Relaxed structures: Pm-3m NiAl(110) on Fm-3m K2PtCl6(110)

6 cells of NiAl(110) on 1 of K2PtCl6(110), with [1-12] along [1-10]; the film is strained by −2.4% and −2.4% in the plane and +1.4% along its normal. The learned potential PET-MAD placed the film on the substrate, for up to three pairs of terminations. DFT then relaxed up to 6 Å on each side of the interface, with the rest of the substrate held and the rest of the film rigid, and the same atoms of each slab alone.

The interface (36 Al, 36 Cl, 12 K, 36 Ni and 6 Pt atoms), relaxed in r2SCAN+rVV10:
126
Lattice="6.8319 0 0 0 9.6618 0 0 0 46.08" pbc="T T F"
Cl 1.736 4.824 6.61
Cl 5.087 4.83 6.599
Cl 3.419 2.498 8.232
Pt 3.416 4.833 8.213
Cl 3.412 7.169 8.222
K 6.831 2.625 8.379
K 0 7.041 8.381
Cl 1.632 0.001 9.934
Cl 1.792 4.832 9.901
Cl 5.046 4.836 9.895
Cl 5.198 9.658 9.938
Pt 0 0.001 11.605
Cl 6.831 2.329 11.63
K 3.414 2.425 11.634
K 3.415 7.236 11.633
Cl 0.002 7.335 11.633
Cl 1.645 0 13.258
Cl 5.187 0 13.258
Cl 1.771 4.831 13.384
Cl 5.061 4.831 13.384
K 0 2.415 15.029
Cl 3.416 2.504 15.029
Pt 3.416 4.831 15.029
K 0 7.246 15.029
Cl 3.416 7.158 15.029
Cl 1.771 4.831 16.674
Cl 5.061 4.831 16.674
Cl 1.645 0 16.8
Cl 5.187 0 16.8
Pt 0 0 18.445
Cl 0 2.327 18.445
K 3.416 2.415 18.445
K 3.416 7.246 18.445
Cl 0 7.335 18.445
Cl 1.645 0 20.09
Cl 5.187 0 20.09
Cl 1.771 4.831 20.216
Cl 5.061 4.831 20.216
K 0.044 2.308 21.778
Cl 3.438 2.49 21.809
Cl 3.424 7.15 21.812
Pt 3.424 4.809 21.851
K 0.058 7.441 21.901
Cl 1.798 0.152 23.391
Cl 1.752 4.781 23.506
Cl 5.046 4.783 23.542
Cl 5.132 0.134 24.029
K 3.25 7.411 24.807
K 3.217 2.352 24.947
Cl 0.088 7.316 25.176
Pt 6.796 9.603 25.592
Cl 6.38 2.093 26.441
Cl 1.797 9.478 27.011
Cl 4.818 8.612 27.519
Al 6.262 1.858 28.9
Al 1.748 3.426 29.117
Al 3.997 5.009 29.107
Al 1.691 8.182 29.138
Al 3.981 0.289 29.248
Al 6.311 6.558 29.18
Ni 1.703 0.996 29.258
Ni 1.722 5.802 29.341
Ni 4.022 2.643 29.363
Ni 6.281 4.21 29.356
Ni 4 7.396 29.356
Ni 6.24 9.012 29.376
Al 0.58 0.198 31.248
Ni 0.562 2.599 31.211
Ni 2.838 9.051 31.21
Ni 5.149 1.018 31.256
Al 2.836 1.811 31.265
Al 5.133 3.43 31.29
Ni 2.853 4.219 31.296
Al 0.582 5.018 31.295
Ni 5.127 5.845 31.279
Al 2.842 6.631 31.287
Ni 0.547 7.446 31.271
Al 5.109 8.254 31.327
Al 3.993 0.192 33.308
Ni 1.719 0.991 33.298
Al 6.279 1.808 33.309
Ni 3.996 2.606 33.31
Al 1.707 3.404 33.315
Ni 6.261 4.231 33.326
Al 3.988 5.024 33.329
Ni 1.715 5.819 33.324
Al 6.269 6.642 33.33
Ni 3.988 7.436 33.335
Al 1.718 8.246 33.309
Ni 6.278 9.06 33.317
Al 0.579 0.191 35.373
Ni 5.134 0.996 35.382
Al 2.856 1.801 35.373
Ni 0.579 2.606 35.382
Al 5.133 3.411 35.373
Ni 2.857 4.217 35.382
Al 0.579 5.021 35.373
Ni 5.134 5.827 35.382
Al 2.856 6.632 35.373
Ni 0.579 7.437 35.382
Al 5.133 8.242 35.373
Ni 2.857 9.047 35.382
Al 3.995 0.191 37.428
Ni 1.718 0.996 37.38
Al 6.272 1.801 37.428
Ni 3.995 2.606 37.38
Al 1.717 3.412 37.428
Ni 6.272 4.217 37.38
Al 3.995 5.022 37.428
Ni 1.718 5.827 37.38
Al 6.272 6.632 37.428
Ni 3.995 7.437 37.38
Al 1.717 8.242 37.428
Ni 6.272 9.048 37.38
Ni 5.135 0.997 39.378
Ni 0.58 2.607 39.378
Ni 2.857 4.218 39.378
Ni 5.135 5.828 39.378
Ni 0.58 7.438 39.378
Ni 2.857 9.048 39.378
Al 0.58 0.193 39.547
Al 2.858 1.803 39.547
Al 5.135 3.413 39.547
Al 0.58 5.024 39.547
Al 2.858 6.634 39.547
Al 5.135 8.244 39.547

The strained slab of Pm-3m NiAl(110) alone (36 Al and 36 Ni atoms), relaxed in r2SCAN+rVV10:
72
Lattice="6.8319 0 0 0 9.6618 0 0 0 24" pbc="T T F"
Al 4.025 0.198 6.75
Al 6.303 1.808 6.75
Al 1.748 3.418 6.75
Al 4.025 5.028 6.75
Al 6.303 6.639 6.75
Al 1.748 8.249 6.75
Ni 1.748 1.003 6.973
Ni 4.025 2.613 6.973
Ni 6.303 4.223 6.973
Ni 1.748 5.833 6.973
Ni 4.025 7.444 6.973
Ni 6.303 9.054 6.973
Al 0.609 0.198 8.907
Ni 5.164 1.003 8.929
Al 2.887 1.808 8.907
Ni 0.609 2.613 8.929
Al 5.164 3.418 8.907
Ni 2.887 4.223 8.929
Al 0.609 5.028 8.907
Ni 5.164 5.833 8.929
Al 2.887 6.639 8.907
Ni 0.609 7.444 8.929
Al 5.164 8.249 8.907
Ni 2.887 9.054 8.929
Ni 1.748 1.002 10.95
Ni 4.025 2.613 10.95
Ni 6.303 4.223 10.95
Ni 1.748 5.833 10.95
Ni 4.025 7.444 10.95
Ni 6.303 9.054 10.95
Al 4.025 0.197 10.967
Al 6.303 1.808 10.967
Al 1.748 3.418 10.967
Al 4.025 5.028 10.967
Al 6.303 6.639 10.967
Al 1.748 8.249 10.967
Al 0.609 0.197 13.015
Ni 5.164 1.003 13.024
Al 2.886 1.807 13.015
Ni 0.61 2.613 13.024
Al 5.164 3.418 13.015
Ni 2.887 4.223 13.024
Al 0.609 5.028 13.015
Ni 5.164 5.833 13.024
Al 2.886 6.638 13.015
Ni 0.61 7.444 13.024
Al 5.164 8.249 13.015
Ni 2.887 9.054 13.024
Ni 1.748 1.003 15.021
Ni 4.026 2.613 15.021
Ni 6.303 4.223 15.021
Ni 1.748 5.833 15.021
Ni 4.026 7.444 15.021
Ni 6.303 9.054 15.021
Al 4.025 0.197 15.07
Al 6.302 1.808 15.07
Al 1.748 3.418 15.07
Al 4.025 5.028 15.07
Al 6.302 6.639 15.07
Al 1.748 8.249 15.07
Ni 5.165 1.003 17.019
Ni 0.611 2.614 17.019
Ni 2.888 4.224 17.019
Ni 5.165 5.834 17.019
Ni 0.611 7.444 17.019
Ni 2.888 9.055 17.019
Al 0.611 0.199 17.188
Al 2.888 1.81 17.188
Al 5.165 3.42 17.188
Al 0.611 5.03 17.188
Al 2.888 6.641 17.188
Al 5.165 8.251 17.188
